Relaxed structures: Cmcm YGe(001) on R-3m Sb2Te2Se(0001)

4 cells of YGe(001) on 6 of Sb2Te2Se(0001), with [100] along [1-210]; the film is strained by +2.1% and −1.8% in the plane and +0.6% along its normal. The learned potential PET-MAD placed the film on the substrate, for up to three pairs of terminations. DFT then relaxed up to 6 Å on each side of the interface, with the rest of the substrate held and the rest of the film rigid, and the same atoms of each slab alone.

The interface (24 Ge, 36 Sb, 18 Se, 36 Te and 24 Y atoms), relaxed in r2SCAN+rVV10:
138
Lattice="4.1991 0 0 0 21.8191 0 0 0 53.76" pbc="T T F"
Te 0.005 -0.001 6.797
Te 2.104 3.635 6.797
Te 0.005 7.272 6.797
Te 2.104 10.908 6.797
Te 0.005 14.545 6.797
Te 2.104 18.181 6.797
Sb 2.103 1.214 8.521
Sb 0.004 4.85 8.521
Sb 2.103 8.486 8.521
Sb 0.004 12.123 8.521
Sb 2.103 15.759 8.521
Sb 0.004 19.396 8.521
Se 0.006 2.427 10.317
Se 2.105 6.063 10.317
Se 0.006 9.7 10.317
Se 2.105 13.336 10.317
Se 0.006 16.973 10.317
Se 2.105 20.609 10.317
Sb 0 0 12.111
Sb 2.1 3.636 12.111
Sb 0 7.273 12.111
Sb 2.1 10.91 12.111
Sb 0 14.546 12.111
Sb 2.1 18.183 12.111
Te 2.1 1.212 13.845
Te 0 4.849 13.845
Te 2.1 8.485 13.845
Te 0 12.122 13.845
Te 2.1 15.758 13.845
Te 0 19.395 13.845
Te 0 2.424 16.954
Te 2.1 6.061 16.954
Te 0 9.697 16.954
Te 2.1 13.334 16.954
Te 0 16.97 16.954
Te 2.1 20.607 16.954
Sb 0 0 18.689
Sb 2.1 3.636 18.689
Sb 0 7.273 18.689
Sb 2.1 10.91 18.689
Sb 0 14.546 18.689
Sb 2.1 18.183 18.689
Se 2.1 1.212 20.47
Se 0 4.849 20.47
Se 2.1 8.485 20.47
Se 0 12.122 20.47
Se 2.1 15.758 20.47
Se 0 19.395 20.47
Sb 0 2.424 22.252
Sb 2.1 6.061 22.252
Sb 0 9.697 22.252
Sb 2.1 13.334 22.252
Sb 0 16.97 22.252
Sb 2.1 20.607 22.252
Te 0 0 23.986
Te 2.1 3.636 23.986
Te 0 7.273 23.986
Te 2.1 10.91 23.986
Te 0 14.546 23.986
Te 2.1 18.183 23.986
Te 2.1 1.212 27.095
Te 0 4.849 27.095
Te 2.1 8.485 27.095
Te 0 12.122 27.095
Te 2.1 15.758 27.095
Te 0 19.395 27.095
Sb 0 2.424 28.829
Sb 2.1 6.061 28.829
Sb 0 9.697 28.829
Sb 2.1 13.334 28.829
Sb 0 16.97 28.829
Sb 2.1 20.607 28.829
Se 2.099 10.903 30.483
Se 4.198 14.579 30.565
Se 2.098 18.193 30.56
Se 4.198 0.076 30.669
Se 2.096 3.716 30.774
Se 4.196 7.266 31.005
Sb 2.098 15.713 32.223
Sb 4.196 19.495 32.225
Sb 4.198 11.959 32.305
Sb 4.195 4.771 32.428
Sb 2.092 8.566 32.556
Sb 2.093 1.113 32.754
Te 4.198 16.997 33.91
Te 2.098 13.238 33.964
Te 2.095 20.394 34.139
Te 2.093 6.164 34.323
Te 4.193 9.867 34.665
Te 4.195 2.119 34.754
Y 2.091 0.333 36.742
Y 4.191 5.672 36.735
Y 2.091 11.226 36.703
Ge 2.09 14.593 36.929
Ge 2.091 3.557 36.977
Y 4.19 16.685 36.955
Ge 4.191 19.956 36.954
Ge 4.189 8.762 37.139
Ge 4.19 10.727 38.791
Y 4.19 2.785 38.933
Ge 2.091 5.211 38.931
Y 4.19 13.707 38.888
Y 2.091 19.201 38.934
Ge 4.191 21.587 38.899
Y 2.09 8.255 39.016
Ge 2.09 16.128 38.994
Y 2.09 11.318 40.924
Ge 2.09 14.314 40.944
Y 2.09 0.419 40.954
Ge 2.09 3.408 40.95
Y 4.19 5.851 40.958
Ge 4.19 8.843 40.999
Y 4.19 16.786 40.972
Ge 4.19 19.781 40.96
Ge 2.09 5.318 42.939
Ge 4.19 10.772 42.939
Ge 2.09 16.227 42.939
Ge 4.19 21.682 42.939
Y 4.19 2.879 42.953
Y 2.091 8.334 42.953
Y 4.19 13.788 42.953
Y 2.091 19.243 42.953
Y 2.091 0.417 44.995
Ge 2.091 3.448 44.967
Y 4.191 5.872 44.995
Ge 4.19 8.902 44.967
Y 2.091 11.327 44.995
Ge 2.091 14.357 44.967
Y 4.191 16.782 44.995
Ge 4.19 19.812 44.967
Y 4.19 2.927 46.945
Y 2.091 8.382 46.945
Y 4.19 13.836 46.945
Y 2.091 19.291 46.945
Ge 2.088 5.042 46.994
Ge 4.187 10.497 46.994
Ge 2.088 15.952 46.994
Ge 4.187 21.406 46.994

The strained slab of Cmcm YGe(001) alone (24 Ge and 24 Y atoms), relaxed in r2SCAN+rVV10:
48
Lattice="4.1991 0 0 0 21.8191 0 0 0 24" pbc="T T F"
Ge 2.088 3.703 6.931
Ge 4.188 9.155 6.933
Ge 2.088 14.609 6.933
Ge 4.188 20.063 6.933
Y 2.088 0.348 7.016
Y 4.188 5.807 7.017
Y 2.088 11.261 7.017
Y 4.188 16.714 7.017
Y 4.188 2.836 8.947
Y 2.088 8.29 8.949
Y 4.188 13.745 8.949
Y 2.088 19.199 8.949
Ge 2.088 5.239 8.982
Ge 4.188 10.694 8.982
Ge 2.088 16.148 8.982
Ge 4.188 21.603 8.981
Y 2.088 0.397 10.995
Ge 2.088 3.377 11
Y 4.188 5.852 10.995
Ge 4.188 8.832 11.001
Y 2.088 11.306 10.995
Ge 2.088 14.287 11.001
Y 4.188 16.761 10.995
Ge 4.188 19.742 11.001
Y 4.188 2.817 12.99
Ge 2.088 5.256 12.975
Y 2.088 8.272 12.99
Ge 4.187 10.711 12.975
Y 4.188 13.727 12.99
Ge 2.088 16.165 12.975
Y 2.088 19.181 12.99
Ge 4.187 21.62 12.975
Y 2.088 0.356 15.031
Ge 2.088 3.386 15.003
Y 4.188 5.81 15.031
Ge 4.188 8.841 15.003
Y 2.088 11.265 15.031
Ge 2.088 14.295 15.003
Y 4.188 16.72 15.031
Ge 4.188 19.75 15.003
Y 4.188 2.865 16.982
Ge 2.085 4.98 17.031
Y 2.088 8.32 16.982
Ge 4.185 10.435 17.031
Y 4.188 13.775 16.982
Ge 2.085 15.89 17.031
Y 2.088 19.229 16.982
Ge 4.185 21.345 17.031
